Relaxed surfaces of MnZn2 (Fd-3m)

Miller indices refer to the conventional cell with roughly a = 7.0 Å. A slab's termination, or an adsorbate's site, needn't be the most stable one. Unless it was free, the lattice is the bulk crystal's, which may come from another functional.

A (110) slab (20 Mn and 40 Zn atoms), relaxed in r2SCAN with the first 24 atoms held:
60
Lattice="8.5414 0 0 2.8471 8.2063 0 0 0 25.3756" pbc="T T F"
Zn 2.135 0 10.839
Mn 4.982 0.526 10.839
Zn 0.712 2.052 10.839
Mn 4.982 3.578 10.839
Zn 7.83 4.103 10.839
Mn 2.135 4.629 10.839
Zn 6.406 6.155 10.839
Mn 10.677 7.681 10.839
Zn 2.847 2.052 12.071
Zn 7.118 2.052 12.071
Zn 4.271 6.155 12.071
Zn 8.541 6.155 12.071
Zn 6.406 0 13.304
Mn 0.712 0.526 13.304
Zn 4.982 2.052 13.304
Mn 9.253 3.578 13.304
Zn 3.559 4.103 13.304
Mn 6.406 4.629 13.304
Zn 2.135 6.155 13.304
Mn 6.406 7.681 13.304
Zn 2.847 2.052 14.537
Zn 7.118 2.052 14.537
Zn 4.271 6.155 14.537
Zn 8.541 6.155 14.537
Zn 2.295 1.845 7.255
Zn 7.67 2.258 7.255
Zn 7.99 5.948 7.255
Zn 4.822 6.362 7.255
Zn 6.406 0 8.051
Zn 4.982 2.052 8.101
Zn 3.559 4.103 8.051
Zn 2.135 6.155 8.101
Mn 0.619 0.374 8.516
Mn 9.346 3.73 8.516
Mn 6.313 4.477 8.516
Mn 6.499 7.833 8.516
Zn 7.012 1.957 9.631
Zn 2.953 2.146 9.631
Zn 4.165 6.06 9.631
Zn 8.647 6.249 9.631
Zn 2.135 0 15.695
Mn 4.983 0.531 15.69
Zn 0.712 2.052 15.698
Mn 4.982 3.572 15.69
Zn 7.83 4.103 15.695
Mn 2.136 4.634 15.69
Zn 6.406 6.155 15.698
Mn 10.676 7.676 15.69
Zn 2.734 1.982 17.207
Zn 7.231 2.121 17.207
Zn 8.428 6.085 17.207
Zn 4.384 6.225 17.207
Mn 0.619 0.44 17.945
Mn 9.345 3.663 17.945
Mn 6.314 4.543 17.945
Mn 6.498 7.766 17.945
Zn 4.982 2.052 18.133
Zn 2.135 6.155 18.133
Zn 6.406 0 18.17
Zn 3.559 4.103 18.17

A (110) slab (20 Mn and 40 Zn atoms), relaxed in r2SCAN:
60
Lattice="8.5414 0 0 2.8471 8.2063 0 0 0 26.6084" pbc="T T F"
Zn 3.207 2.37 7.293
Zn 3.911 5.836 7.293
Zn 2.136 0 8.007
Zn 9.249 2.049 8.239
Zn 6.411 6.157 8.238
Zn 7.83 4.103 8.399
Mn 4.841 0.553 8.51
Mn 5.058 3.669 8.533
Mn 2.061 4.537 8.533
Mn 10.819 7.653 8.51
Zn 7.046 1.944 9.31
Zn 8.614 6.262 9.31
Zn 2.73 1.936 9.703
Zn 4.388 6.27 9.703
Zn 6.406 0 10.839
Zn 5.002 2.076 10.83
Zn 3.559 4.103 10.828
Zn 10.657 6.13 10.83
Mn 0.68 0.527 10.855
Mn 9.27 3.546 10.851
Mn 6.39 4.66 10.851
Mn 6.438 7.679 10.855
Zn 7.153 2.086 11.989
Zn 8.506 6.12 11.989
Zn 2.873 2.064 12.106
Zn 4.246 6.142 12.106
Zn 2.136 0 13.304
Mn 5.011 0.532 13.304
Zn 9.238 2.038 13.304
Mn 5.006 3.57 13.304
Zn 7.83 4.103 13.304
Mn 2.113 4.636 13.304
Zn 6.422 6.168 13.304
Mn 10.649 7.675 13.304
Zn 2.873 2.064 14.503
Zn 4.246 6.142 14.503
Zn 7.153 2.086 14.619
Zn 8.506 6.12 14.619
Zn 6.406 0 15.769
Mn 0.68 0.527 15.753
Zn 5.002 2.076 15.779
Mn 9.27 3.546 15.757
Zn 3.559 4.103 15.78
Mn 6.39 4.66 15.757
Zn 10.657 6.13 15.779
Mn 6.438 7.679 15.753
Zn 2.73 1.936 16.906
Zn 4.388 6.27 16.906
Zn 7.046 1.944 17.299
Zn 8.614 6.262 17.299
Mn 4.841 0.553 18.099
Mn 5.058 3.669 18.075
Mn 2.061 4.537 18.075
Mn 10.819 7.653 18.099
Zn 7.83 4.103 18.21
Zn 9.249 2.049 18.37
Zn 6.411 6.157 18.37
Zn 2.136 0 18.601
Zn 3.207 2.37 19.316
Zn 3.911 5.836 19.315

A (100) slab (12 Mn and 24 Zn atoms), relaxed in r2SCAN:
36
Lattice="4.9314 0 0 0 9.9884 0 0 0 24.8062" pbc="T T F"
Zn 4.308 1.326 7.454
Zn 4.308 6.32 7.454
Mn 4.811 3.815 8.231
Mn 4.811 8.81 8.231
Zn 2.282 2.496 8.635
Zn 2.282 7.49 8.635
Zn 2.362 0.027 8.678
Zn 2.362 5.021 8.678
Mn 0.014 1.253 9.903
Mn 0.014 6.247 9.903
Zn 1.197 3.719 10.622
Zn 3.608 3.684 10.621
Zn 1.197 8.714 10.622
Zn 3.608 8.678 10.621
Mn 2.427 1.194 11.532
Mn 2.427 6.188 11.532
Zn 4.893 2.435 12.403
Zn 4.873 4.932 12.403
Zn 4.893 7.429 12.403
Zn 4.873 9.926 12.403
Mn 2.427 3.675 13.275
Mn 2.427 8.669 13.275
Zn 1.197 1.15 14.184
Zn 3.608 1.185 14.185
Zn 1.197 6.144 14.184
Zn 3.608 6.18 14.185
Mn 0.014 3.617 14.903
Mn 0.014 8.611 14.903
Zn 2.362 4.842 16.128
Zn 2.362 9.836 16.128
Zn 2.282 2.373 16.171
Zn 2.282 7.368 16.171
Mn 4.811 1.054 16.575
Mn 4.811 6.048 16.575
Zn 4.308 3.543 17.352
Zn 4.308 8.538 17.352

A (311) slab (24 Mn and 48 Zn atoms), relaxed in r2SCAN:
72
Lattice="4.9314 0 0 0 16.6578 0 0 0 26.9036" pbc="T T F"
Zn 0 15.973 7.327
Zn 0 1.607 7.962
Zn 1.203 13.93 8.04
Zn 3.728 13.93 8.04
Mn 2.466 3.157 8.125
Zn 2.466 9.54 8.126
Mn 0 11.232 8.144
Zn 1.28 5.872 8.172
Zn 3.651 5.872 8.172
Mn 2.466 0.05 8.491
Mn 0 8.357 8.637
Zn 0 3.844 9.075
Zn 2.466 12.034 9.051
Mn 2.466 7.573 10.12
Mn 0 15.871 10.091
Zn 1.213 1.887 10.227
Zn 3.718 1.887 10.227
Zn 2.466 14.353 10.203
Zn 0 6.04 10.324
Zn 1.255 10.208 10.335
Zn 3.677 10.208 10.335
Mn 2.466 4.601 10.539
Mn 0 12.872 10.528
Zn 2.466 16.65 11.335
Zn 0 8.329 11.443
Mn 0 3.771 12.098
Mn 2.466 12.078 12.126
Zn 2.466 2.29 12.329
Zn 1.233 6.429 12.447
Zn 3.699 6.429 12.447
Zn 0 10.603 12.432
Zn 1.239 14.732 12.358
Zn 3.692 14.732 12.358
Mn 0 0.769 12.603
Mn 2.466 9.098 12.702
Zn 2.466 4.529 13.452
Zn 0 12.858 13.452
Mn 2.466 16.618 14.202
Mn 0 8.289 14.301
Zn 1.233 2.629 14.457
Zn 3.699 2.629 14.457
Zn 1.239 10.985 14.546
Zn 3.692 10.985 14.546
Zn 0 15.113 14.472
Zn 2.466 6.768 14.575
Mn 0 5.288 14.805
Mn 2.466 13.638 14.778
Zn 0 0.73 15.461
Zn 2.466 9.066 15.569
Mn 2.466 4.458 16.366
Mn 0 12.845 16.376
Zn 0 3.018 16.58
Zn 1.255 15.509 16.569
Zn 3.677 15.509 16.569
Zn 1.213 7.172 16.677
Zn 3.718 7.172 16.677
Zn 2.466 11.363 16.701
Mn 2.466 1.486 16.784
Mn 0 9.846 16.813
Zn 0 5.215 17.829
Zn 2.466 13.683 17.853
Mn 0 0.702 18.267
Mn 2.466 9.008 18.413
Zn 1.28 3.187 18.732
Zn 3.651 3.187 18.732
Mn 2.466 5.902 18.779
Mn 0 14.485 18.761
Zn 2.466 16.176 18.778
Zn 0 7.452 18.942
Zn 1.203 11.786 18.864
Zn 3.728 11.786 18.864
Zn 0 9.743 19.577

A (111) slab (8 Mn and 16 Zn atoms, net moment 0.7 μB), relaxed in r2SCAN with the first 8 atoms held:
24
Lattice="4.9314 0 0 -2.4657 4.2707 0 0 0 29.1666" pbc="T T F"
Mn 1.233 0.712 12.769
Zn 1.233 3.559 13.295
Mn -1.233 2.135 13.82
Zn 0 0 15.346
Zn 2.466 0 15.346
Zn 1.233 2.135 15.346
Mn -1.233 2.135 16.872
Zn 1.233 0.712 17.398
Zn 0.015 1.415 7.09
Zn 2.451 1.415 7.09
Zn -1.233 3.576 7.09
Mn 1.233 3.559 8.646
Zn -1.233 2.135 9.175
Mn 1.233 0.712 9.719
Zn 3.699 0.71 11.24
Zn 0.002 2.848 11.24
Zn 2.464 2.848 11.24
Mn 1.233 3.559 17.941
Zn -0.011 1.43 19.451
Zn 2.476 1.43 19.451
Zn -1.233 3.547 19.451
Mn 1.233 3.559 21.016
Zn -1.233 2.135 21.688
Mn 1.233 0.712 21.795

A (211) slab (32 Mn and 64 Zn atoms), relaxed in r2SCAN with the first 28 atoms held:
96
Lattice="4.9314 0 0 0 24.619 0 0 0 25.6685" pbc="T T F"
Zn 1.233 10.258 11.411
Zn 3.699 10.258 11.411
Zn 1.233 22.567 11.411
Zn 3.699 22.567 11.411
Mn 0 0.526 12.122
Zn 2.466 2.052 12.122
Mn 0 3.578 12.122
Zn 0 8.206 12.122
Mn 0 12.835 12.122
Zn 2.466 14.361 12.122
Mn 0 15.887 12.122
Zn 0 20.516 12.122
Zn 1.233 6.155 12.834
Zn 3.699 6.155 12.834
Zn 1.233 18.464 12.834
Zn 3.699 18.464 12.834
Zn 2.466 4.103 13.546
Mn 2.466 8.732 13.546
Zn 0 10.258 13.546
Mn 2.466 11.784 13.546
Zn 2.466 16.413 13.546
Mn 2.466 21.041 13.546
Zn 0 22.567 13.546
Mn 2.466 24.094 13.546
Zn 1.233 2.052 14.258
Zn 3.699 2.052 14.258
Zn 1.233 14.361 14.258
Zn 3.699 14.361 14.258
Zn 0 1.898 7.719
Zn 0 14.208 7.719
Mn 2.466 3.538 8.035
Zn 1.259 10.519 8.047
Zn 3.676 10.519 8.043
Mn 2.466 15.847 8.035
Zn 1.259 22.829 8.047
Zn 3.676 22.828 8.043
Mn 2.466 0.661 8.066
Mn 2.466 12.971 8.066
Zn 2.467 8.364 8.252
Zn 2.467 20.673 8.252
Zn 1.27 6.193 8.48
Zn 3.663 6.193 8.478
Zn 1.27 18.503 8.48
Zn 3.663 18.503 8.478
Zn 0 4.141 9.066
Zn 0 16.451 9.066
Mn 0.001 8.574 9.412
Mn 0.001 20.884 9.412
Mn 4.931 12.119 9.522
Mn 4.931 24.429 9.522
Zn 1.22 2.15 10.029
Zn 3.712 2.15 10.03
Zn 1.22 14.459 10.029
Zn 3.712 14.46 10.03
Mn 2.466 4.652 10.724
Zn 0 6.106 10.671
Zn 2.466 12.267 10.678
Mn 2.466 16.962 10.724
Zn 0 18.416 10.671
Zn 2.466 24.576 10.678
Mn 2.466 7.63 10.829
Mn 2.466 19.94 10.829
Mn 0 4.679 14.84
Mn 0 16.989 14.84
Mn 0 7.657 14.944
Mn 0 19.967 14.944
Zn 0 0.043 14.991
Zn 2.466 6.204 14.997
Zn 0 12.352 14.991
Zn 2.466 18.513 14.997
Zn 1.247 10.159 15.638
Zn 3.685 10.16 15.639
Zn 1.247 22.469 15.638
Zn 3.685 22.469 15.639
Mn 2.465 0.19 16.147
Mn 2.465 12.5 16.147
Mn 2.466 3.735 16.257
Mn 2.466 16.045 16.257
Zn 2.466 8.168 16.603
Zn 2.466 20.478 16.603
Zn 1.197 6.116 17.19
Zn 3.736 6.116 17.189
Zn 1.197 18.426 17.19
Zn 3.736 18.426 17.189
Zn 0.001 3.946 17.417
Zn 0.001 16.255 17.417
Zn 1.21 1.791 17.626
Zn 3.725 1.79 17.622
Mn 0.001 8.772 17.634
Mn 0.001 11.648 17.602
Zn 1.21 14.1 17.626
Zn 3.725 14.1 17.622
Mn 0.001 21.081 17.634
Mn 0.001 23.958 17.602
Zn 2.465 10.411 17.95
Zn 2.465 22.721 17.95

A (331) slab (32 Mn and 64 Zn atoms), relaxed in r2SCAN:
96
Lattice="9.8627 0 0 2.4657 10.8631 0 0 0 27.1849" pbc="T T F"
Zn 9.835 1.086 7.391
Mn 9.874 5.866 7.633
Mn 4.924 5.879 7.655
Zn 1.246 3.446 7.806
Zn 8.616 3.454 7.814
Zn 3.688 3.494 7.934
Zn 6.172 3.503 7.949
Zn 4.833 9.448 7.892
Zn 9.996 9.484 7.868
Zn 2.446 5.507 8.642
Zn 7.421 5.529 8.617
Mn 2.426 1.057 8.726
Mn 7.422 1.074 8.727
Mn 7.393 10.175 9.054
Zn 8.627 7.674 9.234
Mn 2.481 10.123 9.216
Zn 11.097 7.621 9.332
Zn 6.173 7.663 9.275
Zn 4.924 2.006 9.406
Zn 3.702 7.617 9.357
Zn 9.868 2.269 9.651
Mn 4.934 5.025 10.178
Mn 9.865 5.019 10.183
Zn 4.942 9.546 10.447
Zn 9.856 9.539 10.416
Mn 2.458 3.305 10.583
Mn 7.41 3.317 10.573
Zn 2.457 6.263 11.098
Zn 7.415 6.293 11.062
Zn 1.236 0.771 11.237
Zn 3.698 0.768 11.214
Zn 6.166 0.766 11.199
Zn 8.629 0.769 11.221
Mn 2.474 9.055 11.822
Mn 7.392 9.068 11.787
Zn 4.936 2.808 11.905
Zn 9.861 2.783 12.056
Mn 4.931 7.362 12.153
Mn 9.868 7.356 12.152
Zn 1.24 4.838 12.742
Zn 3.697 4.829 12.722
Zn 6.171 4.835 12.701
Zn 8.626 4.844 12.725
Zn 9.862 10.181 12.792
Zn 4.934 10.225 12.85
Mn 2.476 2.254 13.416
Mn 7.39 2.265 13.395
Zn 2.477 6.82 13.612
Zn 7.389 6.834 13.573
Mn 4.925 0.536 13.768
Mn 9.874 0.525 13.79
Zn 4.932 3.429 14.333
Zn 9.868 3.474 14.393
Zn 8.626 8.817 14.442
Zn 3.695 8.818 14.484
Zn 6.169 8.825 14.462
Zn 11.103 8.809 14.46
Mn 4.935 6.292 15.032
Mn 9.86 6.298 15.032
Zn 7.402 0.007 15.129
Zn 4.931 10.846 15.279
Mn 2.474 4.586 15.398
Mn 7.392 4.599 15.362
Zn 6.165 2.02 15.946
Zn 1.235 2.024 15.984
Zn 3.703 2.022 15.97
Zn 8.634 2.023 15.964
Zn 2.449 7.36 16.123
Zn 7.409 7.391 16.087
Mn 2.457 10.336 16.611
Mn 7.408 10.349 16.602
Zn 4.925 4.107 16.736
Zn 9.875 4.116 16.769
Mn 4.932 8.628 17.006
Mn 9.863 8.635 17.001
Zn 7.396 0.523 17.534
Zn 2.479 0.784 17.778
Zn 6.164 6.037 17.827
Zn 3.694 5.992 17.906
Zn 8.632 6.033 17.854
Mn 7.383 3.533 17.966
Zn 11.102 5.978 17.957
Mn 2.474 3.478 18.13
Mn 4.978 1.734 18.458
Mn 9.845 1.714 18.455
Zn 7.42 8.147 18.542
Zn 2.445 8.126 18.567
Zn 3.695 10.151 19.235
Zn 5.033 4.208 19.293
Zn 9.726 4.165 19.318
Zn 6.179 10.16 19.251
Zn 8.622 10.208 19.376
Zn 11.114 10.202 19.372
Mn 4.942 7.775 19.528
Mn 9.855 7.79 19.552
Zn 7.44 1.71 19.792

A (210) slab (28 Mn and 56 Zn atoms), relaxed in r2SCAN with the first 32 atoms held:
84
Lattice="8.6862 0 0 2.7997 12.7433 0 0 0 25.2096" pbc="T T F"
Mn 5.013 3.192 10.656
Mn 10.756 9.564 10.656
Zn 5.043 0.323 11.043
Zn 7.914 3.509 11.043
Zn 2.1 6.695 11.043
Zn 4.971 9.881 11.043
Mn 2.13 3.826 11.431
Mn 7.873 10.198 11.431
Zn 4.271 5.741 11.824
Zn 8.614 5.741 11.824
Zn 5.671 12.112 11.824
Zn 10.014 12.112 11.824
Mn 0.67 1.284 12.218
Mn 6.413 7.656 12.218
Zn 3.571 1.601 12.605
Zn 6.443 4.787 12.605
Zn 9.314 7.972 12.605
Zn 3.5 11.158 12.605
Mn 6.473 1.918 12.992
Mn 3.529 8.289 12.992
Zn 4.271 3.832 13.385
Zn 8.614 3.832 13.385
Zn 5.671 10.204 13.385
Zn 10.014 10.204 13.385
Mn 2.07 5.747 13.779
Mn 7.813 12.119 13.779
Zn 2.1 2.878 14.166
Zn 4.971 6.064 14.166
Zn 7.843 9.25 14.166
Zn 10.714 12.436 14.166
Mn 2.13 0.009 14.553
Mn 7.873 6.381 14.553
Zn 8.468 11.942 7.242
Zn 4.1 11.622 7.3
Zn 10.692 10.42 7.676
Mn 7.925 0.554 7.76
Zn 2.448 0.88 7.809
Mn 5.104 6.955 7.858
Zn 5.119 4.22 8.032
Zn 7.926 6.91 7.997
Mn 5.106 1.444 8.435
Zn 8.546 9.498 8.393
Zn 7.249 3.23 8.538
Mn 2.024 7.711 8.467
Zn 2.909 3.211 8.636
Zn 4.148 9.501 8.572
Mn 6.405 11.455 9.11
Mn 9.368 5.05 9.232
Zn 0.715 2.248 9.331
Zn 3.406 5.48 9.281
Zn 6.437 8.667 9.368
Zn 9.329 11.62 9.554
Mn 6.498 5.717 9.911
Mn 3.524 12.125 9.934
Zn 2.837 1.292 10.261
Zn 7.22 1.285 10.257
Zn 4.267 7.668 10.306
Zn 8.572 7.743 10.278
Zn 4.314 1.83 14.932
Zn 8.619 1.905 14.904
Zn 10.049 8.281 14.948
Zn 5.666 8.288 14.953
Mn 6.387 3.856 15.298
Mn 3.475 10.191 15.276
Zn 6.357 10.696 15.656
Zn 6.449 0.906 15.842
Zn 9.479 4.093 15.928
Zn 3.484 7.325 15.879
Mn 3.518 4.524 15.978
Mn 9.281 10.862 16.1
Zn 0.051 0.072 16.637
Zn 9.977 6.362 16.574
Mn 2.176 1.862 16.743
Zn 5.636 6.343 16.671
Zn 4.34 0.075 16.817
Mn 7.78 8.13 16.774
Zn 4.96 2.663 17.212
Zn 7.767 5.353 17.178
Mn 7.781 2.618 17.352
Zn 10.437 8.693 17.4
Mn 4.961 9.02 17.45
Zn 4.994 11.896 17.534
Zn 2.899 10.694 17.91
Zn 7.217 10.374 17.967
